Relaxed structures from a DFT study of these cases:
- an O vacancy with added N near the interface of amorphous Al2O3 on amorphous In3GaZn2O8
- an O vacancy near the interface of amorphous Al2O3 on amorphous In3GaZn2O8

They can include metastable forms and reference structures, such as a clean host or a free molecule. Learned potentials proposed many of the starting structures, and made any amorphous part.

A periodic cell (Al52Ga10In30NO157Zn20, charge +1), relaxed in r2SCAN:
270
Lattice="11 0 0 0 11 0 0 0 26.1985" pbc="T T T"
In 8.415 3.474 0.177
O 7.386 9.412 0.324
In 2.705 3.434 0.486
O 5.634 7.012 0.636
Zn 3.486 0.293 0.693
O 9.394 5.442 0.665
Zn 6.753 0.171 0.817
O 0.565 7.666 0.779
O 5.878 3.07 1.117
Ga 5.738 5.08 1.064
In 3.637 7.364 1.063
O 3.835 5.095 1.392
In 9.121 9.108 1.38
In 0.37 5.639 1.527
Zn 0.038 2.286 1.56
O 3.172 9.587 1.674
O 9.182 2.583 1.773
Zn 1.238 9.964 1.911
O 3.27 1.917 1.963
O 1.048 3.803 2.375
O 5.742 0.057 2.479
Zn 8.496 5.649 2.58
O 8.768 10.701 2.623
O 0.763 0.78 2.666
O 6.586 5.485 2.721
O 9.073 7.503 2.655
In 5.289 2.09 2.82
O 3.822 7.199 3.098
Zn 3.988 5.094 3.381
Ga 2.286 1.513 3.522
O 0.546 6.471 3.51
O 0.171 9.387 3.542
In 4.236 9.429 3.524
Zn 8.783 2.769 3.604
Ga 10.202 0.019 3.767
O 7.104 1.941 3.96
O 9.422 4.569 3.991
O 6.124 8.845 4.12
O 4.659 3.503 4.226
Ga 10.134 7.634 4.153
In 7.183 10.669 4.179
O 3.465 0.294 4.302
Zn 2.265 7.071 4.327
In 0.591 4.306 4.391
In 6.465 6.823 4.542
O 10.03 1.613 4.641
O 2.575 5.241 4.824
O 1.779 2.533 4.957
O 8.507 7.112 5.197
O 2.946 8.662 5.185
Zn 1.185 9.441 5.301
O 8.982 10.218 5.44
In 6.295 2.857 5.66
O 6.834 4.951 5.673
O 10.885 8.032 5.849
O 6.33 0.424 5.992
Zn 4.274 0.461 6.052
In 8.926 5.031 6.101
In 3.166 3.877 6.205
O 5.135 6.889 6.205
O 0.057 4.818 6.327
In 9.174 1.082 6.504
Zn 1.224 1.54 6.599
O 4.507 2.327 6.623
O 8.127 2.955 6.768
O 1.189 10.603 6.794
In 8.933 8.419 6.902
Zn 0.396 6.532 7.118
In 3.905 8.224 7.109
Zn 5.864 5.492 7.314
O 10.654 1.902 7.597
O 4.278 10.267 7.603
O 9.426 6.432 7.722
O 2.126 2.855 7.751
O 1.806 7.737 7.849
O 7.176 8.734 7.964
In 6.412 10.748 8.023
O 4.186 4.707 8.062
Ga 0.965 9.456 8.188
O 8.355 0.513 8.363
In 3.99 2.545 8.722
O 10.2 9.139 8.739
O 5.949 1.713 8.907
In 7.768 2.787 8.873
O 6.841 4.846 8.905
In 0.389 3.025 9.14
O 4.388 8.006 9.218
Zn 8.66 5.594 9.294
O 9.447 3.84 9.708
Zn 2.293 7.494 9.806
O 1.811 9.646 9.82
In 6.574 8.16 9.912
In 3.947 10.088 9.869
O 3.261 1.058 9.993
In 4.832 5.21 10.054
In 9.286 0.089 10.159
O 6.068 10.201 10.169
Ga 10.172 8.053 10.318
O 10.866 1.351 10.423
O 1.87 3.747 10.39
O 8.511 7.218 10.407
O 0.538 6.895 10.583
Zn 1.507 0.434 10.677
O 4.64 3.251 10.717
Zn 5.957 1.621 10.919
O 7.955 1.665 10.856
O 3.216 6.317 11.054
O 6.022 6.504 11.158
O 9.877 9.524 11.483
Ga 3.015 2.762 11.589
In 1.442 5.321 11.839
In 9.229 2.941 11.869
O 3.719 9.541 11.998
Zn 7.881 6.395 12.144
O 2.111 1.303 12.33
In 4.491 7.488 12.306
O 10.857 4.005 12.391
O 7.934 4.528 12.551
O 5.291 1.249 12.677
O 6.239 8.598 12.667
Zn 5.499 10.365 12.803
O 2.906 4.099 12.854
O 10.007 1.407 13.293
Ga 9.921 8.99 13.277
O 8.7 7.594 13.469
Ga 0.827 1.457 13.599
In 2.449 9.497 13.646
O 0.621 8.399 13.705
O 0.908 5.682 13.997
O 3.393 7.559 14.005
Al 10.949 4.243 14.117
Ga 5.886 2.079 14.185
O 5.679 3.924 14.224
Al 7.531 4.24 14.252
O 7.699 2.432 14.437
Zn 3.85 4.518 14.369
In 7.135 8.533 14.567
O 1.29 10.969 14.581
O 0.904 2.903 14.733
O 6.348 10.484 14.661
O 9.403 9.944 14.801
O 9.418 4.539 14.936
Al 0.742 7.111 14.925
In 9.131 1.101 15.212
O 7.269 5.737 15.321
O 3.041 9.415 15.724
O 10.195 7.274 15.833
Al 3.63 7.666 15.848
O 5.237 1.607 15.908
O 4.045 5.797 15.899
Al 8.97 5.974 15.912
O 5.611 7.714 15.93
O 1.904 6.908 16.209
Al 6.136 0.1 16.276
O 2.99 3.555 16.27
Al 9.754 8.98 16.291
Al 1.789 10.55 16.279
Al 5.771 5.884 16.375
Al 1.194 2.669 16.491
O 8.066 8.509 16.609
O 10.362 2.095 16.703
Al 2.366 5.219 16.678
O 7.816 0.43 16.794
O 2.03 1.175 16.877
Al 4.533 2.908 16.931
O 0.25 9.752 16.96
O 0.623 4.333 17.073
O 5.739 4.212 17.212
O 5.473 9.892 17.378
Al 9.765 3.591 17.469
O 8.882 5.168 17.486
Al 6.52 8.322 17.465
O 3.831 7.801 17.837
O 8.031 2.906 17.873
O 6.627 6.442 17.953
Al 7.27 4.493 18.11
O 2.548 10.302 18.224
Al 4.054 9.457 18.318
Al 7.909 1.243 18.36
O 4.187 2.075 18.428
O 2.534 5.346 18.428
Al 2.525 1.177 18.702
Al 0.792 9.667 18.707
O 1.395 2.592 18.827
Al 2.673 7.013 18.902
Al 1.103 4.407 19.078
O 6.447 0.641 19.173
O 1.296 8.04 19.173
O 6.809 8.606 19.219
O 10.17 3.534 19.272
O 10.13 9.13 19.338
O 9.302 0.927 19.415
O 0.035 5.781 19.516
O 0.737 0.222 19.639
Al 10.875 1.874 19.591
Al 7.216 6.89 19.66
Al 5.048 1.598 19.93
O 7.512 4.781 19.879
Al 10.652 7.479 19.952
Al 9.436 5.097 20.061
O 8.913 6.858 20.055
O 4.492 9.428 20.11
Al 6.354 10.045 20.268
Al 9.487 10.405 20.33
O 3.342 0.946 20.384
O 3.406 6.857 20.498
O 1.894 4.33 20.834
O 5.93 6.468 20.825
O 5.914 2.884 20.925
O 7.94 10.245 21.075
Al 6.135 4.717 21.249
Al 4.787 7.825 21.228
O 0.418 1.947 21.321
O 5.528 0.411 21.391
Al 3.769 10.556 21.47
Al 0.92 0.224 21.596
Al 2.955 5.539 21.564
O 2.082 9.864 21.559
O 0.142 7.452 21.676
O 9.76 4.794 21.814
O 10.391 10.409 21.846
O 6.082 8.841 21.915
Al 1.461 3.12 22.032
O 4.427 4.702 22.125
Al 6.461 1.711 22.219
Al 1.728 8.186 22.338
O 3.628 8.249 22.604
Al 7.518 9.467 22.606
O 8.171 2.091 22.694
Al 0.174 5.823 22.663
Al 8.704 3.829 22.85
O 7.159 4.765 22.793
O 1.96 6.338 22.775
O 2.942 2.541 22.86
O 0.753 4.053 23.28
O 3.95 10.929 23.34
O 1.185 0.63 23.446
Al 4.276 3.527 23.429
Al 10.239 9.679 23.441
O 8.792 8.766 23.479
O 5.642 2.389 23.639
O 6.992 10.941 23.613
O 0.795 8.857 23.794
Al 2.793 1.119 23.882
Al 8.353 1.04 24.195
O 5.122 6.386 24.156
Al 4.123 7.774 24.199
Al 6.649 5.651 24.259
O 10.491 5.939 24.313
Al 5.37 10.667 24.35
O 9.852 0.154 24.51
O 9.292 3.681 24.491
O 5.346 8.969 24.825
Al 0.047 4.083 24.864
O 7.698 6.887 25.049
Al 0.528 0.766 25.157
O 4.175 3.516 25.194
Al 9.41 6.643 25.439
O 2.812 7.926 25.429
Al 5.737 2.551 25.534
Al 1.119 8.644 25.5
O 2.438 1.35 25.578
O 7.496 1.681 25.624
O 6.671 4.462 25.586
O 5.149 0.696 25.795
O 0.076 2.38 25.785
Al 6.556 8.07 25.79
O 1.24 4.762 26.031
N 10.318 8.124 26.155
O 0.939 10.3 26.185

A periodic cell (Al52Ga10In30NO157Zn20, net moment 1 μB), relaxed in r2SCAN:
270
Lattice="11 0 0 0 11 0 0 0 26.1985" pbc="T T T"
O 7.491 9.49 0.235
In 8.288 3.541 0.292
In 2.5 3.856 0.537
O 5.629 7.088 0.528
O 10.964 10.572 0.727
Zn 3.484 0.447 0.791
Zn 6.867 0.198 0.906
Ga 5.756 5.221 1.031
O 9.338 5.213 0.953
O 5.984 3.191 1.119
In 3.604 7.48 1.12
O 1.464 7.716 1.13
In 9.35 9.201 1.133
O 3.879 5.226 1.396
In 0.097 6.186 1.616
O 9.178 2.347 1.713
Zn 10.992 2.81 1.741
O 3.253 9.724 1.695
Zn 1.293 9.598 1.784
O 3.28 2.153 1.888
O 1.105 4.307 2.234
O 5.756 0.156 2.484
O 9.433 7.533 2.475
O 0.823 1.187 2.584
O 8.728 10.602 2.615
O 6.556 5.64 2.726
Zn 8.468 5.743 2.66
In 5.305 2.19 2.795
O 4.004 7.306 3.184
Ga 10.338 0.262 3.274
Zn 4.087 5.225 3.404
Ga 2.342 1.696 3.485
In 4.282 9.588 3.543
Zn 8.822 2.792 3.568
O 0.229 9.592 3.568
O 0.581 6.68 3.725
O 7.116 2.035 3.935
O 9.479 4.571 3.992
O 4.676 3.584 4.206
Ga 10.15 7.874 4.193
O 6.137 8.977 4.186
In 7.26 10.753 4.213
O 3.49 0.475 4.282
Zn 2.369 7.236 4.326
In 0.672 4.574 4.367
In 6.398 6.943 4.549
O 9.954 1.5 4.57
O 1.76 2.732 4.905
O 2.671 5.399 4.859
O 8.521 7.197 5.064
O 2.961 8.846 5.215
Zn 1.17 9.634 5.304
In 6.295 2.925 5.645
O 6.836 5.05 5.667
O 8.74 10.181 5.692
O 10.835 8.248 5.94
O 6.28 0.55 5.985
Zn 4.26 0.565 6.059
In 8.942 5.066 6.059
In 3.15 3.992 6.231
O 0.089 4.941 6.335
O 5.172 7.011 6.285
In 9.188 1.075 6.472
Zn 1.19 1.672 6.515
O 4.489 2.442 6.616
O 8.135 3 6.728
O 1.198 10.739 6.85
In 8.838 8.462 6.925
Zn 0.371 6.675 7.064
In 3.895 8.332 7.137
Zn 5.875 5.554 7.324
O 10.621 2.055 7.503
O 4.28 10.37 7.631
O 2.12 2.911 7.743
O 9.354 6.491 7.677
O 1.8 7.823 7.86
In 6.422 10.809 8
O 4.182 4.782 8.08
O 7.145 8.796 8.106
Ga 0.935 9.529 8.185
O 8.359 0.6 8.375
In 3.993 2.591 8.708
In 7.793 2.803 8.839
O 10.183 9.208 8.807
O 5.95 1.762 8.888
O 6.839 4.855 8.903
In 0.383 3.073 9.101
Zn 8.634 5.639 9.264
O 4.355 8.104 9.278
O 9.446 3.888 9.701
Zn 2.313 7.533 9.808
O 1.791 9.712 9.827
In 3.922 10.165 9.882
O 3.229 1.139 10.016
In 9.277 0.077 10.149
In 4.861 5.211 10.059
In 6.569 8.26 10.053
O 6.034 10.321 10.239
Ga 10.187 8.075 10.344
O 10.825 1.399 10.389
O 1.856 3.751 10.39
O 8.528 7.231 10.435
O 0.565 6.93 10.611
Zn 1.458 0.472 10.671
O 4.654 3.261 10.72
Zn 5.974 1.609 10.905
O 7.963 1.667 10.865
O 3.224 6.31 11.047
O 6.041 6.493 11.175
O 9.877 9.534 11.526
Ga 3.017 2.734 11.556
In 9.275 2.921 11.828
In 1.454 5.311 11.839
O 3.717 9.531 12.013
Zn 7.916 6.338 12.131
O 2.094 1.288 12.328
In 4.492 7.48 12.287
O 10.871 3.994 12.41
O 7.971 4.488 12.581
O 6.27 8.609 12.593
O 5.291 1.251 12.683
O 2.908 4.063 12.846
Zn 5.507 10.369 12.761
O 10.02 1.392 13.313
Ga 9.925 8.953 13.294
O 8.699 7.552 13.483
Ga 0.839 1.42 13.618
In 2.453 9.443 13.647
O 0.622 8.354 13.737
O 0.924 5.642 14.016
O 3.419 7.499 14.001
Al 10.973 4.197 14.138
Ga 5.874 2.049 14.206
O 5.688 3.894 14.24
Al 7.545 4.182 14.266
Zn 3.859 4.495 14.346
O 7.688 2.383 14.483
In 7.121 8.485 14.543
O 1.316 10.926 14.585
O 6.321 10.416 14.653
O 0.937 2.861 14.754
O 9.407 9.902 14.818
O 9.45 4.468 14.997
Al 0.753 7.062 14.952
In 9.135 1.052 15.217
O 7.287 5.667 15.342
O 3.06 9.348 15.717
Al 3.645 7.602 15.849
O 5.229 1.54 15.927
O 4.048 5.728 15.905
Al 8.976 5.925 15.94
O 10.207 7.215 15.857
O 5.623 7.644 15.917
O 1.926 6.85 16.223
Al 6.128 0.025 16.271
O 2.996 3.486 16.319
Al 9.761 8.924 16.297
Al 1.818 10.486 16.272
Al 5.775 5.808 16.375
Al 1.23 2.608 16.513
O 8.075 8.434 16.6
O 10.389 2.022 16.704
Al 2.377 5.158 16.702
O 7.807 0.354 16.79
O 2.049 1.099 16.899
O 0.283 9.678 16.935
Al 4.523 2.821 16.976
O 0.635 4.279 17.071
O 5.726 4.136 17.226
Al 9.772 3.533 17.416
O 5.494 9.81 17.385
O 8.879 5.108 17.513
Al 6.54 8.245 17.469
O 8.031 2.825 17.835
O 6.622 6.374 17.948
O 3.871 7.713 17.864
Al 7.263 4.401 18.101
O 2.595 10.202 18.225
Al 7.897 1.168 18.355
Al 4.101 9.366 18.359
O 4.192 1.971 18.476
O 2.546 5.269 18.463
Al 2.518 1.077 18.73
Al 0.835 9.569 18.669
O 1.424 2.545 18.826
Al 2.721 6.932 18.948
Al 1.095 4.338 19.08
O 1.308 7.932 19.12
O 6.456 0.549 19.204
O 10.166 3.452 19.214
O 6.845 8.524 19.23
O 10.149 9.056 19.28
O 9.317 0.836 19.37
O 0.789 0.185 19.525
Al 10.869 1.818 19.538
O 0.01 5.699 19.475
Al 7.208 6.791 19.663
O 7.497 4.686 19.859
Al 10.655 7.399 19.892
Al 5.042 1.47 19.983
Al 9.409 4.997 19.997
O 8.908 6.773 20.054
O 4.558 9.32 20.147
Al 6.382 9.95 20.309
Al 9.477 10.314 20.285
O 3.332 0.805 20.437
O 3.434 6.765 20.557
O 5.926 6.343 20.825
O 5.915 2.776 20.946
O 1.786 4.297 20.921
O 7.965 10.218 21.096
O 0.407 1.872 21.271
Al 6.119 4.594 21.273
Al 4.859 7.72 21.303
Al 0.968 0.132 21.405
O 2.045 9.7 21.426
O 5.544 0.304 21.45
Al 3.753 10.37 21.539
Al 2.955 5.447 21.615
O 0.171 7.369 21.597
O 9.772 4.624 21.715
O 10.425 10.333 21.738
O 6.232 8.712 21.959
Al 1.331 3.057 22.115
O 4.346 4.478 22.146
Al 6.443 1.649 22.279
Al 1.716 8.117 22.35
Al 0.172 5.726 22.471
O 3.67 8.348 22.555
O 8.142 2.095 22.743
Al 7.607 9.504 22.661
O 7.184 4.723 22.769
O 1.963 6.305 22.793
Al 8.731 3.816 22.9
O 2.71 2.359 23.032
O 1.064 0.257 23.244
O 0.685 4.09 23.338
O 3.9 10.888 23.371
Al 4.106 3.335 23.484
O 9.07 8.97 23.505
Al 10.659 10.036 23.487
O 5.56 2.325 23.684
O 7.027 10.947 23.668
O 5.121 6.41 23.795
Al 2.523 0.812 23.928
O 10.188 6.022 23.937
O 0.82 8.635 23.931
Al 4.205 7.8 24.134
Al 6.615 5.703 24.154
Al 8.354 1.138 24.271
Al 9.312 7.446 24.405
Al 5.339 10.739 24.394
O 9.934 0.414 24.616
O 9.298 3.617 24.577
O 7.599 7.093 24.735
O 5.348 9.027 24.817
Al 10.92 4.39 24.896
O 3.984 3.411 25.264
O 2.942 7.633 25.298
Al 1.154 7.479 25.443
O 6.584 4.587 25.528
O 2.103 0.707 25.609
Al 5.652 2.559 25.59
O 7.437 1.732 25.663
O 5.097 0.751 25.842
Al 0.323 0.905 25.792
O 1.026 5.518 25.831
Al 6.583 8.171 25.77
N 10.275 7.894 25.902
O 0.489 2.782 25.955

A periodic cell (Al52Ga10In30NO157Zn20, charge +4, net moment 1 μB), relaxed in r2SCAN:
270
Lattice="11 0 0 0 11 0 0 0 26.1985" pbc="T T T"
O 9.872 4.801 0.349
O 7.769 9.184 0.263
In 8.317 3.424 0.389
O 10.332 9.71 0.441
In 2.704 3.763 0.625
O 1.154 7.508 0.641
Zn 3.434 0.253 0.726
O 5.963 7.282 0.761
Zn 7.457 0.067 1.079
O 6.082 3.174 1.118
Ga 5.96 5.231 1.098
In 3.739 7.434 1.071
O 4.08 5.261 1.382
In 0.106 5.941 1.526
Zn 0.075 2.448 1.59
O 3.134 9.529 1.637
O 3.265 1.982 1.825
O 9.196 2.2 1.803
Zn 1.224 9.089 1.784
In 7.568 8.086 2.133
O 1.119 4.033 2.173
O 5.836 10.955 2.306
O 0.777 0.726 2.375
O 9.389 7.05 2.415
O 8.599 10.292 2.632
In 5.371 1.952 2.679
O 6.816 5.812 2.734
O 3.997 7.296 3.143
Ga 10.268 10.917 3.215
Ga 2.261 1.431 3.345
Zn 4.167 5.088 3.365
O 0.2 9.283 3.47
In 4.291 9.502 3.467
O 0.683 6.499 3.573
Zn 8.934 2.478 3.699
Zn 8.479 5.493 3.652
O 6.308 8.726 3.772
O 4.913 3.476 3.938
O 7.152 1.829 3.959
Ga 10.219 7.662 4.065
O 3.537 0.359 4.172
O 9.678 4.196 4.348
In 0.87 4.418 4.261
In 7.276 10.663 4.317
Zn 2.448 7.091 4.374
O 10.016 1.099 4.584
O 1.714 2.498 4.743
O 2.841 5.234 4.769
In 6.298 6.833 4.768
O 8.474 7.192 4.847
O 2.916 8.791 5.174
Zn 1.098 9.458 5.353
In 6.236 2.941 5.533
O 6.883 4.989 5.68
O 10.836 7.992 5.822
O 8.663 9.977 5.785
O 6.086 0.229 5.918
Zn 4.169 0.584 6.038
O 4.98 6.863 6.326
Zn 1.16 1.593 6.389
O 0.721 4.815 6.384
O 4.405 2.503 6.501
In 2.874 4.083 6.504
In 9.502 4.213 6.515
In 9.407 0.732 6.609
O 7.998 2.682 6.706
O 0.688 10.699 6.8
In 8.873 8.152 6.864
Zn 0.459 6.578 7.084
O 10.529 2.423 7.179
In 3.823 8.319 7.159
Zn 5.84 5.39 7.334
O 9.485 6.077 7.544
O 4.154 10.355 7.625
O 2.09 2.567 7.793
O 1.782 7.834 7.811
O 7.075 8.521 7.875
In 6.446 10.624 7.915
O 4.098 4.695 8.141
Ga 0.831 9.486 8.222
O 8.379 0.454 8.419
In 4.016 2.442 8.666
O 10.128 8.89 8.663
In 7.689 2.653 8.831
O 5.907 1.566 8.856
O 6.786 4.728 8.911
In 0.362 2.884 9.128
Zn 8.601 5.49 9.245
O 4.325 8.033 9.241
O 9.398 3.709 9.614
Zn 2.26 7.525 9.818
In 6.521 8.073 9.847
O 1.796 9.61 9.787
O 10.895 1 9.911
In 3.972 10.095 9.875
O 3.295 1.055 10.082
In 4.772 5.158 10.117
O 6.138 10.127 10.085
In 9.128 0.047 10.321
O 8.475 7.1 10.341
Ga 10.125 7.958 10.302
O 1.807 3.673 10.363
O 0.52 6.839 10.552
Zn 1.499 0.338 10.667
O 4.632 3.191 10.676
Zn 5.872 1.563 10.907
O 7.874 1.661 10.894
O 3.174 6.3 11.057
O 5.969 6.493 11.151
Ga 2.99 2.674 11.531
O 9.806 9.435 11.468
In 1.404 5.259 11.794
In 9.039 2.995 11.948
O 3.697 9.554 11.991
Zn 7.805 6.438 12.141
O 1.982 1.268 12.271
In 4.439 7.495 12.297
O 10.731 4.015 12.354
O 7.82 4.58 12.588
O 5.231 1.225 12.69
O 6.197 8.578 12.697
O 2.885 4.031 12.793
Zn 5.456 10.344 12.854
O 9.933 1.343 13.177
Ga 9.889 8.952 13.279
O 8.662 7.568 13.488
Ga 0.739 1.443 13.56
In 2.424 9.531 13.648
O 0.605 8.418 13.683
O 0.878 5.682 13.944
O 3.356 7.601 14.006
Al 10.874 4.279 14.079
Ga 5.846 2.063 14.187
O 5.622 3.902 14.281
Al 7.447 4.263 14.288
Zn 3.785 4.477 14.337
O 7.677 2.44 14.365
O 1.272 0.01 14.587
O 0.841 2.921 14.643
In 7.098 8.528 14.584
O 6.335 10.494 14.679
O 9.378 9.94 14.788
Al 0.741 7.113 14.884
O 9.371 4.551 14.976
In 9.081 1.079 15.158
O 7.213 5.759 15.342
O 3.037 9.457 15.739
O 10.196 7.289 15.801
Al 3.6 7.695 15.84
O 5.217 1.615 15.931
O 4.018 5.815 15.868
Al 8.922 6.04 15.904
O 5.578 7.738 15.966
O 2.955 3.571 16.234
O 1.887 6.93 16.184
Al 6.115 0.109 16.294
Al 9.755 8.984 16.276
Al 1.776 10.596 16.277
Al 1.147 2.704 16.38
Al 5.721 5.91 16.395
O 10.309 2.141 16.616
O 8.069 8.479 16.616
Al 2.395 5.264 16.657
O 7.802 0.446 16.785
O 1.934 1.232 16.909
Al 4.499 2.928 16.934
O 0.247 9.768 16.947
O 0.593 4.363 16.994
Al 9.663 3.629 17.347
O 5.675 4.253 17.253
O 5.48 9.903 17.416
O 8.842 5.239 17.487
Al 6.518 8.328 17.485
O 7.97 2.968 17.807
O 3.812 7.788 17.887
O 6.598 6.466 17.996
Al 7.225 4.559 18.119
O 2.558 10.348 18.215
Al 7.895 1.312 18.317
Al 4.033 9.459 18.304
O 4.128 2.097 18.441
O 2.481 5.359 18.435
Al 2.459 1.244 18.706
Al 0.817 9.694 18.67
Al 0.95 4.478 18.842
O 1.414 2.734 18.914
Al 2.681 6.999 18.992
O 6.43 0.737 19.154
O 10.126 3.609 19.17
O 1.328 8.083 19.195
O 6.809 8.632 19.245
O 9.322 1.012 19.344
O 10.17 9.179 19.346
O 0.789 0.34 19.532
O 0.003 5.833 19.457
Al 10.864 2.002 19.569
Al 7.224 6.922 19.699
Al 5.003 1.668 19.937
O 7.512 4.818 19.9
Al 9.414 5.152 20.023
Al 10.691 7.522 19.951
O 8.925 6.922 20.121
O 4.497 9.459 20.121
Al 6.361 10.127 20.205
Al 9.48 10.492 20.245
O 3.254 0.997 20.453
O 3.403 6.849 20.607
O 5.94 6.495 20.889
O 5.798 2.964 20.987
O 7.946 10.349 21.008
Al 4.835 7.893 21.217
O 0.46 2.077 21.295
Al 6.154 4.752 21.324
Al 1.031 0.353 21.372
O 5.512 0.464 21.353
O 1.687 4.673 21.366
Al 3.796 10.591 21.463
O 0.326 7.362 21.647
O 2.084 9.91 21.627
O 10.458 10.597 21.686
O 9.794 4.829 21.785
Al 3.009 5.705 21.878
O 6.144 8.903 21.966
Al 6.442 1.742 22.228
Al 1.371 3.184 22.265
O 4.433 4.792 22.422
O 8.165 2.136 22.511
Al 0.319 5.69 22.525
Al 1.68 8.306 22.463
O 3.676 8.252 22.614
Al 7.552 9.691 22.575
Al 8.785 3.791 22.791
O 7.265 4.773 22.798
O 2.817 2.498 23.13
O 2.002 6.471 23.211
O 1.043 0.616 23.343
O 3.993 10.911 23.301
O 9.012 9.137 23.375
Al 10.507 10.216 23.369
O 0.503 4.059 23.49
O 7.034 0.136 23.575
Al 4.239 3.463 23.573
O 5.674 2.414 23.714
Al 2.707 0.872 23.927
O 0.524 8.827 23.888
Al 8.403 1.456 24.22
Al 7.033 5.742 24.247
Al 4.402 7.942 24.152
O 10.736 6.354 24.302
O 5.675 6.792 24.307
Al 9.714 7.794 24.31
Al 5.427 10.853 24.37
O 9.179 3.301 24.476
O 9.872 0.476 24.555
O 8.106 7.096 24.722
O 5.479 9.188 24.879
Al 0.469 1.122 25.036
Al 10.898 4.242 25.146
Al 1.524 6.766 25.056
O 4.164 3.485 25.34
O 3.16 7.53 25.296
O 2.085 0.566 25.548
Al 6.71 8.021 25.481
O 7.445 1.608 25.745
Al 5.669 2.439 25.653
O 6.902 4.781 25.713
O 4.921 0.807 25.751
O 1.45 5.123 25.801
O 0.472 2.64 25.861
N 9.705 8.832 26.163
